Relaxed structures: amorphous SiO2/HfO2 with an oxide layer of 75% Ti and 25% Sc

Each slab has the added oxide between SiO2 below and HfO2 above. Learned potentials melted, quenched and relaxed it. DFT then relaxed only its middle, for up to 12 steps.

A slab (Hf24O111Sc2Si24Ti6), relaxed in r2SCAN:
167
Lattice="10.5 0 0 0 10.5 0 0 0 29" pbc="T T F"
O 3.696 0.195 5.286
O 1.957 2.213 5.323
O 0.95 10.071 5.372
O 6.264 9.827 5.486
Si 2.177 0.62 5.746
O 9.173 5.46 5.75
O 7.103 7.134 5.659
O 8.821 9.131 5.669
O 6.562 4.452 5.754
O 1.336 4.87 5.84
O 0.394 7.495 6.001
Si 5.102 0.3 6.142
O 3.919 3.954 6.098
Si 7.304 8.705 6.114
Si 2.313 3.588 6.19
Si 7.601 5.665 6.196
Si 10.387 9.056 6.157
O 5.554 1.892 6.262
Si 0.138 5.901 6.35
Si 5.445 3.518 6.556
O 2.238 0.575 7.354
O 4.855 10.169 7.626
O 2.057 3.175 7.737
O 6.982 8.707 7.727
O 10.259 9.547 7.699
O 7.612 5.646 7.819
O 0.058 5.784 7.965
O 5.776 3.847 8.146
Si 1.889 1.726 8.422
O 4.657 7.613 8.531
Si 5.565 8.991 8.492
O 0.335 1.472 8.818
O 2.179 6.869 8.943
Si 6.919 4.729 8.95
Si 10.296 10.442 9.028
Si 0.952 5.872 9.323
O 8.179 3.942 9.69
Si 3.524 7.314 9.694
O 8.827 10.488 9.745
O 2.449 1.992 9.9
O 1.73 4.571 9.916
O 5.692 9.576 9.98
O 6.368 5.715 10.081
O 0.792 9.78 10.11
O 10.458 6.385 10.479
O 3.164 8.579 10.639
Si 1.657 3.192 10.753
O 3.993 6.226 10.809
O 0.044 3.086 11.046
Si 8.919 3.387 11.051
Si 8.507 0.447 11.287
O 4.835 1.243 11.329
O 8.163 1.997 11.296
O 5.052 3.877 11.326
Si 5.328 5.457 11.27
Si 5.629 10.333 11.406
Si 0.625 9.77 11.725
O 7.167 10.264 11.892
Si 4.286 2.623 12.049
O 2.664 3.039 12.028
Si 10.312 6.791 12.054
O 9.857 0.177 12.155
O 0.361 8.292 12.229
Si 3.166 8.949 12.216
O 8.562 4.252 12.38
O 8.733 6.824 12.414
O 2.079 10.142 12.373
O 4.768 9.384 12.476
O 5.947 6.102 12.665
O 0.8 5.926 12.99
O 3.069 7.753 13.302
Ti 7.827 5.556 13.42
O 4.733 2.608 13.56
Sc 5.055 7.581 13.897
O 10.175 2.636 14.275
O 7.283 1.474 14.35
O 6.888 4.207 14.509
O 2.741 4.129 14.635
Hf 2.003 6.114 14.582
O 2.359 1.212 14.827
Ti 8.422 2.703 14.901
Ti 1.403 2.785 14.882
Hf 4.876 3.942 14.997
O 4.22 6.067 14.999
O 8.713 6.123 14.952
O 6.016 7.705 15.535
O 0.575 5.131 15.634
O 4.856 10.297 15.58
O 1.642 7.545 15.914
Sc 6.616 0.77 16.112
Si 9.586 5.447 16.145
Ti 3.471 0.663 16.165
O 4.824 2.304 16.229
O 8.484 1.664 16.428
O 8.854 4.053 16.532
O 1.357 2.766 16.645
Ti 5.21 6.616 16.748
O 5.32 4.741 16.96
O 2.801 9.767 17.379
O 9.637 6.396 17.524
O 7.25 9.848 17.55
Hf 1.744 8.157 17.745
O 3.62 6.92 17.794
O 6.74 6.918 17.912
O 3.298 1.538 18.012
O 10.295 8.925 18.005
O 6.668 1.952 18.094
O 10.425 1.334 18.166
Hf 8.827 2.669 18.169
Hf 8.367 8.316 18.172
Hf 4.824 2.936 18.279
Ti 1.531 2.639 18.423
O 2.896 3.966 18.673
O 0.143 3.819 18.859
O 8.251 4.446 19.226
Hf 6.749 0.339 19.449
Hf 10.048 5.605 19.416
O 5.092 9.725 19.413
Hf 3.349 0.101 19.498
Hf 3.461 5.738 19.481
Hf 6.721 5.72 19.548
O 1.47 6.559 19.528
O 5.19 4.447 19.575
Hf 10.392 10.453 19.557
O 1.68 9.412 19.69
O 8.463 9.565 19.751
O 8.521 6.96 19.916
O 1.605 1.546 20.005
O 8.519 1.637 19.954
O 4.962 1.709 19.979
O 5.033 6.894 20.061
O 3.273 0.482 21.609
O 6.777 0.483 21.61
O 10.276 0.482 21.61
O 3.28 5.733 21.61
O 6.782 5.733 21.606
O 10.278 5.732 21.608
O 3.281 3.01 21.809
O 6.783 3.011 21.806
O 10.281 3.01 21.808
O 3.28 8.261 21.804
O 6.779 8.26 21.801
O 10.28 8.26 21.804
Hf 1.53 1.898 22.095
Hf 5.033 1.9 22.094
Hf 8.53 1.898 22.096
Hf 1.53 7.149 22.091
Hf 5.029 7.149 22.089
Hf 8.53 7.148 22.089
Hf 3.281 4.484 23.196
Hf 6.783 4.488 23.194
Hf 10.28 4.484 23.196
Hf 3.279 9.736 23.194
Hf 6.779 9.733 23.193
Hf 10.278 9.735 23.194
O 1.527 0.53 23.568
O 5.027 0.531 23.566
O 8.528 0.531 23.57
O 1.53 3.338 23.623
O 5.034 3.34 23.62
O 8.531 3.341 23.62
O 1.531 5.78 23.564
O 5.033 5.781 23.563
O 8.53 5.784 23.567
O 1.529 8.589 23.616
O 5.03 8.589 23.617
O 8.527 8.59 23.613

A slab (Hf24O111Sc2Si24Ti6), relaxed in r2SCAN:
167
Lattice="10.5 0 0 0 10.5 0 0 0 29" pbc="T T F"
O 8.274 3.358 5.237
O 6.327 1.685 5.318
O 5.627 4.313 5.552
O 10.084 5.055 5.646
O 4.597 10.316 5.678
O 1.891 0.118 5.777
Si 6.782 3.162 5.808
O 0.167 2.249 5.951
Si 9.652 3.538 6.093
O 1.067 7.062 6.099
O 9.02 7.674 6.118
O 9.786 10.264 6.078
Si 5.993 0.391 6.246
O 7.184 9.766 6.18
O 3.271 8.268 6.318
O 3.303 5.57 6.393
Si 3.222 9.884 6.398
Si 0.534 0.724 6.48
Si 10.114 6.482 6.456
Si 8.67 9.215 6.609
Si 4.653 4.762 6.818
Si 2.508 6.942 6.81
O 6.888 3.154 7.437
O 4.352 3.371 7.654
O 9.363 3.619 7.676
O 5.704 0.952 7.77
O 5.41 5.811 7.784
O 9.987 6.098 8.048
O 3.261 10.345 7.95
O 0.81 0.624 8.11
Si 5.638 2.513 8.243
O 8.748 9.251 8.23
O 2.224 7.022 8.403
Si 9.175 4.836 8.714
O 6.569 7.898 8.728
Si 2.168 0.381 9
O 7.698 5.417 8.979
Si 6.348 6.304 8.983
Si 7.656 8.931 9.348
O 2.622 1.771 9.707
O 5.797 2.802 9.805
Si 1.866 6.582 9.894
O 7.025 10.293 9.98
O 9.706 4.14 10.063
O 1.663 4.973 10.075
O 2.213 9.79 10.231
O 5.757 6.186 10.499
O 8.489 8.236 10.542
O 0.577 7.2 10.699
O 3.125 7.042 10.773
Si 0.506 4.26 10.994
O 4.748 10.025 11.152
Si 2.589 2.176 11.289
Si 5.53 2.907 11.404
Si 6.272 10.482 11.408
O 1.186 2.921 11.584
O 3.92 3.019 11.635
Si 3.176 9.952 11.561
O 6.207 1.514 11.962
Si 8.736 8.835 12.006
O 6.096 4.233 12.131
Si 5.812 5.862 12.112
O 2.675 0.848 12.214
O 10.471 5.135 12.246
Si 0.263 6.723 12.249
O 9.611 10.141 12.315
Si 3.108 7.188 12.384
O 7.14 9.434 12.396
O 3.128 8.785 12.663
O 4.352 6.272 12.825
O 9.526 7.607 12.774
O 6.822 6.738 12.986
O 1.685 6.775 13.08
Ti 9.461 0.007 14.158
Sc 6.779 8.288 14.281
O 8.453 1.461 14.395
O 5.291 9.516 14.75
O 8.496 9.124 14.818
O 0.563 0.368 14.898
O 4.902 4.685 15.14
O 3.43 1.306 15.338
O 7.704 4.446 15.299
O 2.346 3.649 15.387
O 10.239 5.826 15.484
Ti 4.257 3.001 15.642
O 5.936 1.933 15.675
Hf 1.429 1.861 15.85
Hf 7.951 2.585 15.892
Ti 4.954 0.201 15.985
O 6.53 7.2 16.089
O 10.105 2.766 16.206
Sc 1.557 5.422 16.157
Ti 8.658 5.678 16.203
Ti 4.997 6.065 16.227
O 3.32 6.83 16.286
O 3.735 10.048 17.325
O 4.218 2.952 17.383
O 6.174 10.194 17.384
O 8.616 7.051 17.617
O 8.773 4.514 17.679
O 1.189 6.941 17.709
O 1.3 1.745 17.817
O 8.338 1.995 17.835
O 1.126 4.354 17.811
O 5.142 5.301 17.847
Hf 2.902 8.208 17.9
Hf 6.951 8.346 17.945
O 1.248 9.489 17.868
O 8.611 9.581 18.074
Ti 10.161 2.879 18.183
O 4.943 8.035 18.444
Hf 10.188 8.281 18.394
Hf 4.85 10.367 19.187
Hf 8.127 0.623 19.326
Hf 4.764 3 19.256
Hf 1.473 0.4 19.374
O 6.173 1.509 19.388
Hf 1.363 5.543 19.384
Hf 8.431 5.541 19.405
O 3.013 6.784 19.436
O 3.478 1.421 19.509
O 10.073 1.475 19.514
O 6.92 6.911 19.506
Hf 4.988 6.205 19.597
O 10.117 6.698 19.706
O 10.098 4.131 19.846
O 3.047 9.422 19.816
O 6.691 9.524 19.844
O 3.297 4.285 19.902
O 6.457 4.316 19.882
O 10.363 9.461 19.963
O 1.394 0.174 21.515
O 4.895 0.178 21.517
O 8.385 0.178 21.517
O 1.394 5.425 21.52
O 4.895 5.429 21.521
O 8.386 5.43 21.522
O 1.397 2.899 21.711
O 4.899 2.901 21.717
O 8.396 2.902 21.715
O 1.396 8.148 21.713
O 4.896 8.151 21.717
O 8.395 8.151 21.715
Hf 3.147 4.014 22.002
Hf 6.646 4.019 22.006
Hf 10.147 4.014 22.003
Hf 3.148 9.263 22
Hf 6.646 9.268 22.003
Hf 10.147 9.263 21.999
Hf 1.397 1.427 23.098
Hf 4.897 1.428 23.102
Hf 8.396 1.429 23.101
Hf 1.397 6.678 23.103
Hf 4.897 6.679 23.107
Hf 8.395 6.68 23.106
O 3.146 0.133 23.471
O 6.645 0.135 23.478
O 10.144 0.133 23.468
O 3.146 2.574 23.528
O 6.648 2.576 23.529
O 10.148 2.574 23.527
O 3.146 5.383 23.476
O 6.644 5.385 23.484
O 10.145 5.384 23.474
O 3.146 7.826 23.53
O 6.648 7.827 23.531
O 10.147 7.826 23.528

A slab (Hf24O111Sc2Si24Ti6), relaxed in r2SCAN:
167
Lattice="10.5 0 0 0 10.5 0 0 0 29" pbc="T T F"
O 10.432 10.447 5.086
O 2.629 0.649 5.187
O 0.204 5.222 5.184
O 7.85 9.579 5.209
O 2.8 4.302 5.303
O 0.784 2.546 5.364
O 5.471 4.987 5.415
O 8.093 5.905 5.375
O 9.876 7.841 5.537
O 6.049 7.687 5.568
O 5.212 10.276 5.583
Si 1.084 0.961 5.668
Si 1.238 4.073 5.765
Si 9.383 9.387 5.779
O 4.524 2.376 5.899
Si 6.55 6.152 5.882
Si 9.622 6.257 5.884
Si 4.257 4.004 5.999
Si 6.425 9.243 5.967
Si 4.026 0.804 6.055
O 1.032 0.646 7.255
O 1.184 4.244 7.377
O 9.28 9.691 7.384
O 6.723 6.075 7.476
O 9.85 6.064 7.503
O 3.598 0.367 7.589
O 4.113 4.438 7.556
O 6.734 9.429 7.569
Si 8.024 10.09 8.333
Si 2.177 0.593 8.377
O 7.815 1.216 8.423
Si 0.467 5.274 8.397
O 5.628 2.714 8.702
Si 4.684 3.972 8.978
Si 6.619 6.208 9.04
O 1.925 9.705 9.149
O 1.984 1.813 9.41
O 1.529 6.13 9.357
Si 6.951 2.137 9.475
O 10.182 4.442 9.555
O 5.703 5.018 9.617
O 8.102 5.995 9.6
O 5.878 7.459 9.727
O 7.977 9.398 9.763
O 7.914 3.325 9.963
O 3.544 3.674 10.046
Si 8.751 4.655 10.253
O 10.316 8.803 10.489
Si 1.321 9.358 10.586
Si 2.839 2.36 10.678
O 6.494 1.382 10.85
Si 2.187 6.505 10.821
O 3.781 6.201 10.893
O 3.944 1.205 11.006
Si 5.171 7 11.136
O 2.191 8.113 11.125
Si 8.847 9.071 11.067
O 1.417 0.101 11.583
O 8.716 5.072 11.826
O 4.878 8.4 11.845
Si 5.275 1.332 11.917
O 8.326 7.787 11.876
O 8.738 10.38 11.993
O 2.224 2.867 12.08
O 6.261 6.192 12.07
O 1.478 6.068 12.238
Si 7.859 6.338 12.406
O 5.379 0.085 12.984
O 5.098 2.59 12.955
Si 4.673 9.135 13.24
Hf 1.554 0.097 13.541
Si 8.775 0.534 13.455
O 10.226 1.294 13.618
Ti 1.947 7.311 13.576
O 0.594 8.76 13.572
O 3.081 9.11 13.602
Ti 3.129 2.926 13.748
O 7.664 1.644 13.769
O 8.119 6.327 14.009
O 3.537 6.528 13.995
O 3.111 1.217 14.139
O 5.485 8.389 14.441
O 8.692 9.771 14.543
Sc 6.089 2.132 14.781
O 1.662 3.235 15.005
O 9.567 3.955 15.013
O 4.106 3.758 15.102
Ti 8.295 5.071 15.373
O 1.288 7.163 15.369
O 0.709 0.128 15.517
Hf 10.429 8.813 15.535
Hf 10.41 2.193 15.576
Hf 4.66 6.703 15.595
Sc 7.102 8.905 15.55
O 7.019 3.776 15.785
O 6.47 0.4 15.894
O 6.617 6.752 16.168
Ti 2.719 3.663 16.552
O 3.862 8.044 16.775
O 8.815 8.387 16.81
O 8.821 1.831 17.023
O 3.682 5.449 17.008
O 3.609 2.295 17.16
O 8.698 5.389 17.196
O 0.896 2.328 17.281
O 1.156 5.181 17.441
O 0.866 8.687 17.374
Hf 2.04 7.002 17.49
O 6.489 8.933 17.607
Hf 7.229 0.503 17.748
Ti 7.459 3.692 17.729
Ti 7.35 7.05 17.974
O 6.25 2.313 18.091
O 6.392 5.05 18.295
Hf 4.639 8.864 18.736
O 3.561 10.494 18.735
Hf 10.219 1.803 18.809
Hf 10.167 5.199 18.843
O 8.804 10.474 18.838
Hf 10.027 8.84 18.858
Hf 4.381 1.79 18.97
O 8.78 3.519 18.987
Hf 4.53 5.435 19.044
O 8.758 7.107 19.123
O 3.42 7.161 19.064
O 0.789 7.014 19.248
O 0.7 0.064 19.416
O 5.985 0.221 19.367
O 3.76 3.682 19.354
O 6.078 7.205 19.389
O 0.719 3.533 19.474
O 4.811 8.909 20.84
O 10.096 1.752 21.041
O 10.149 5.399 20.973
O 4.884 5.532 21.021
O 10.109 8.745 21.014
O 2.141 8.851 21.097
O 2.159 1.734 21.243
O 4.953 1.886 21.154
O 2.219 5.39 21.157
Hf 6.145 0.046 21.39
Hf 1.318 3.597 21.384
O 7.413 5.09 21.447
Hf 1.112 7.052 21.403
Hf 1.03 0.048 21.467
Hf 6.354 6.917 21.574
O 7.389 8.942 21.617
O 7.464 1.458 22.042
Hf 6.266 3.395 22.532
Hf 3.628 8.825 22.512
Hf 8.992 5.276 22.631
Hf 3.748 5.525 22.666
Hf 9.051 8.617 22.668
Hf 3.68 1.638 22.764
Hf 9.225 1.938 22.763
O 2.905 3.602 22.835
O 10.489 3.601 22.91
O 4.977 7.354 22.948
O 10.298 7.028 22.972
O 2.485 7.142 23.001
O 4.924 10.361 22.96
O 9.897 0.013 23.116
O 7.858 6.968 23.091
O 2.374 10.485 23.073
O 8.076 3.548 23.472
O 5.437 4.881 23.452
O 5.206 2.329 23.772

A slab (Hf24O111Sc2Si24Ti6), relaxed in r2SCAN:
167
Lattice="10.5 0 0 0 10.5 0 0 0 29" pbc="T T F"
O 8.019 7.15 5.358
O 6.321 9.27 5.464
O 5.318 6.712 5.61
O 8.17 0.663 5.814
O 4.869 4.063 5.751
Si 6.573 7.713 5.936
O 5.598 1.404 5.986
O 0.346 6.641 6.005
O 3.066 2.214 6.163
Si 6.651 0.181 6.25
O 2.818 5.676 6.257
O 0.367 1.914 6.402
Si 4.449 5.534 6.351
Si 9.285 6.987 6.397
Si 4.62 2.615 6.483
O 8.524 3.012 6.583
Si 9.27 1.555 6.679
O 1.88 10.378 6.729
Si 1.857 1.486 6.961
Si 1.638 6.504 7.007
O 9.398 8.479 7.049
O 8.886 5.684 7.279
O 2.342 7.92 7.327
O 6.735 7.722 7.556
Si 8.494 4.187 7.695
O 6.513 10.289 7.848
O 4.791 5.529 7.946
O 9.37 0.597 8.002
Si 1.972 9.331 7.962
O 4.869 2.918 8.085
Si 9.541 9.507 8.305
O 7.057 4.287 8.396
O 2.27 1.735 8.549
O 1.124 5.967 8.474
O 9.59 3.572 8.723
Si 5.484 4.293 8.74
Si 6.81 8.898 8.666
O 0.569 9.319 8.798
O 3.149 9.835 8.954
O 8.348 8.97 9.268
Si 3.028 0.761 9.689
O 5.776 8.98 9.891
Si 0.88 6.019 10.062
O 4.565 0.946 10.219
Si 10.024 3.564 10.281
O 5.179 4.449 10.301
O 9.94 6.7 10.436
O 0.841 4.453 10.458
O 10.38 2.094 10.742
Si 5.635 10.332 10.849
O 1.973 0.573 10.914
O 7.24 0.337 10.952
O 6.868 6.357 10.976
O 2.04 6.651 10.976
O 8.96 4.19 11.378
Si 5.611 5.45 11.506
Ti 8.494 6.873 11.542
Si 0.651 1.056 11.697
O 9.92 0.007 11.965
O 4.374 6.376 11.984
O 8.264 8.554 12.034
Si 8.3 10.198 12.026
Si 2.811 6.085 12.301
O 5.157 9.918 12.301
O 2.643 4.462 12.469
O 6.158 4.576 12.725
Si 9.102 4.334 13.014
O 1.258 1.674 13.092
O 8.733 5.955 13.244
O 5.608 2.041 13.28
O 7.745 0.224 13.456
Ti 1.755 3.415 13.629
O 0.069 4.141 13.642
O 2.079 6.761 13.588
Si 6.446 3.314 13.698
O 8.104 3.269 13.705
Sc 5.586 0.209 14.026
O 4.549 5.705 14.659
O 5.037 8.827 14.815
O 8.909 8.827 14.917
O 1.512 8.937 14.898
O 2.778 3.567 15.089
Si 1.675 7.318 15.068
O 6.061 3.654 15.241
Sc 8.723 7.008 15.212
Hf 8.59 0.162 15.313
Ti 1.553 0.103 15.573
Ti 4.944 7.316 15.578
O 3.126 0.856 15.71
O 10.394 1.049 15.673
Ti 4.427 4.283 15.683
O 0.259 6.703 15.667
O 6.753 0.769 15.781
O 6.779 6.746 15.814
O 2.981 7.052 16.033
O 4.91 2.554 17.413
O 4.606 5.159 17.369
O 1.451 10.375 17.443
O 8.639 10.425 17.436
O 8.485 2.434 17.54
O 8.585 5.268 17.547
O 8.65 7.723 17.465
O 1.507 2.421 17.625
O 4.993 7.617 17.573
O 4.965 0.009 17.701
O 1.601 5.297 17.703
Hf 3.295 1.326 17.81
Hf 6.645 1.336 17.756
Hf 6.936 6.624 17.848
O 1.528 7.719 17.803
Hf 10.235 1.41 17.873
Ti 3.098 6.637 18.028
Hf 10.363 6.552 17.953
Hf 8.464 3.896 19.037
Hf 1.522 3.887 19.108
Hf 4.945 3.955 19.054
Hf 5.034 9.134 19.098
Hf 8.565 9.204 19.058
O 6.672 2.849 19.226
O 6.836 8.096 19.249
Hf 1.511 9.189 19.152
O 3.289 2.811 19.339
O 10.219 2.846 19.331
O 6.674 5.349 19.439
O 3.297 8.038 19.358
O 10.231 8.063 19.402
O 3.154 0.09 19.506
O 6.845 0.116 19.468
O 10.281 0.12 19.497
O 3.308 5.401 19.549
O 10.258 5.329 19.561
O 1.504 4.217 21.201
O 4.999 4.219 21.203
O 8.508 4.221 21.203
O 1.499 9.468 21.195
O 5.009 9.47 21.196
O 8.503 9.471 21.196
O 1.508 1.497 21.384
O 5.002 1.497 21.389
O 8.505 1.496 21.389
O 1.505 6.743 21.393
O 5.004 6.745 21.391
O 8.502 6.746 21.391
Hf 3.254 0.379 21.674
Hf 6.753 0.38 21.677
Hf 10.255 0.378 21.676
Hf 3.253 5.626 21.686
Hf 6.752 5.629 21.683
Hf 10.253 5.627 21.686
Hf 1.506 2.961 22.782
Hf 5.003 2.962 22.784
Hf 8.507 2.962 22.782
Hf 1.504 8.212 22.78
Hf 5.005 8.214 22.78
Hf 8.503 8.217 22.78
O 3.251 9.503 23.142
O 3.253 1.809 23.209
O 6.753 1.815 23.205
O 10.257 1.812 23.202
O 3.249 4.253 23.159
O 6.754 4.255 23.154
O 10.258 4.255 23.16
O 3.256 7.063 23.212
O 6.752 7.066 23.209
O 10.252 7.065 23.208
O 6.756 9.509 23.152
O 10.253 9.507 23.151

A slab (Hf24O111Sc2Si24Ti6), relaxed in r2SCAN:
167
Lattice="10.5 0 0 0 10.5 0 0 0 29" pbc="T T F"
O 5.676 0.878 5.295
O 5.989 3.707 5.427
O 4.788 8.552 5.511
O 7.83 5.786 5.703
O 5.156 6.067 6.058
O -0.001 6.681 6.15
Si 5.198 10.013 6.114
Si 5.959 2.256 6.177
Si 6.423 5.077 6.203
O 2.629 6.923 6.189
Si 4.192 7.309 6.417
O 2.158 2.069 6.572
O 1.403 4.589 6.567
Si 8.938 6.659 6.557
O 8.448 8.192 6.551
O 8.978 0.225 6.785
O 7.445 2.252 6.801
O 3.774 10.405 6.783
Si 1.363 6.176 6.89
O 10.113 2.678 7.093
O 6.44 9.789 7.135
O 4.737 2.256 7.277
Si 1.163 3.161 7.253
Si 8.029 9.513 7.343
Si 3.377 1.341 7.367
Si 8.837 1.728 7.398
O 6.666 4.734 7.797
O 4.245 7.67 8.015
O 8.926 6.031 8.068
O 1.363 6.406 8.518
O 6.693 7.176 8.638
O 1.645 3.34 8.809
Si 7.486 5.762 8.751
O 2.813 1.052 8.864
O 8.643 1.626 9.005
O 8.263 9.516 8.954
Si 5.213 7.354 9.255
Si 8.55 0.264 9.911
Si 2.117 2.194 9.86
O 4.915 5.97 10.034
Si 1.218 6.34 10.149
O 7.766 5.111 10.184
O 5.09 8.632 10.205
O 10.425 5.443 10.465
O 0.776 1.884 10.722
O 9.839 10.275 10.748
O 3.174 2.743 10.944
O 2.53 5.695 10.89
O 7.441 0.427 11.042
O 1.044 7.734 10.989
Si 9.038 5.071 11.193
O 5.569 2.057 11.39
Si 4.051 5.871 11.399
O 9.246 3.527 11.667
Si 4.513 8.792 11.699
O 2.982 9.249 11.829
Si 10.48 2.505 12.006
Si 4.355 2.896 12.014
Si 6.322 0.8 12.113
O 4.507 4.558 12.275
O 8.66 6.201 12.291
O 4.404 7.22 12.252
Si 1.673 8.434 12.334
O 5.371 9.991 12.323
Si 9.811 10.112 12.357
O 8.774 8.905 12.719
O 9.72 1.234 12.839
O 0.733 9.62 12.881
O 1.025 3.206 12.969
Si 8.259 7.439 13.258
O 6.85 1.253 13.556
O 4.302 2.504 13.581
O 1.907 7.435 13.598
O 6.704 7.638 13.582
Ti 4.377 4.364 14.631
O 9.321 4.052 14.668
O 9.07 7.067 14.655
Sc 1.039 3.879 14.774
O 2.749 5.132 14.805
Sc 9.094 1.851 15.019
O 5.462 5.637 14.982
O 5.279 9.935 15.078
O 9.264 10.321 15.084
Hf 5.585 1.367 15.198
Hf 5.668 8.005 15.264
Ti 2.074 6.947 15.395
O 7.325 2.23 15.847
Ti 9.286 5.395 15.838
O 0.538 5.567 15.842
Ti 9.319 8.761 15.798
O 0.415 2.374 15.856
O 4.303 2.95 15.919
O 3.681 7.699 15.905
O 0.641 8.136 15.988
O 7.451 8.273 16.119
O 5.579 1.258 17.434
O 8.904 4.161 17.365
O 2.25 6.573 17.577
O 9.173 6.692 17.574
O 2.289 1.384 17.677
O 9.22 1.529 17.708
O 5.641 6.635 17.658
O 5.485 8.993 17.701
O 9.335 9.195 17.659
O 2.19 3.946 17.782
Hf 0.575 2.465 17.922
Hf 7.38 2.556 17.908
O 5.73 3.817 17.864
O 2.317 9.001 17.89
Hf 3.942 2.637 17.97
Hf 0.583 7.8 18.085
Ti 3.875 7.801 18.074
Hf 7.318 7.778 18.099
Ti 2.23 5.239 19.12
Hf 5.634 10.441 19.132
Hf 9.206 0.058 19.198
Hf 5.645 5.246 19.204
Hf 9.183 5.165 19.172
Hf 2.284 10.495 19.218
O 7.362 1.068 19.317
O 0.498 1.037 19.408
O 0.553 6.22 19.368
O 3.826 6.385 19.375
O 4.016 1.142 19.463
O 0.257 3.744 19.538
O 7.441 6.3 19.465
O 7.578 3.785 19.627
O 3.893 3.912 19.63
O 7.436 9.097 19.602
O 3.983 9.049 19.665
O 0.401 9.052 19.663
O 2.189 4.976 21.292
O 5.687 4.979 21.292
O 9.18 4.98 21.293
O 2.188 10.226 21.293
O 5.688 10.229 21.294
O 9.181 10.231 21.294
O 2.193 2.45 21.485
O 5.693 2.452 21.49
O 9.192 2.454 21.49
O 2.193 7.7 21.486
O 5.694 7.703 21.49
O 9.191 7.704 21.49
Hf 0.443 3.566 21.777
Hf 3.942 3.567 21.777
Hf 7.441 3.57 21.779
Hf 0.443 8.816 21.777
Hf 3.944 8.817 21.778
Hf 7.441 8.82 21.781
Hf 2.193 0.981 22.877
Hf 5.692 0.982 22.88
Hf 9.191 0.984 22.879
Hf 2.193 6.23 22.875
Hf 5.693 6.23 22.879
Hf 9.191 6.233 22.878
O 0.439 4.937 23.245
O 3.942 4.936 23.248
O 0.439 10.187 23.247
O 3.943 10.187 23.249
O 0.445 2.128 23.303
O 3.941 2.129 23.304
O 7.444 2.132 23.305
O 7.437 4.94 23.252
O 0.445 7.378 23.303
O 3.942 7.378 23.304
O 7.444 7.381 23.306
O 7.438 10.191 23.254
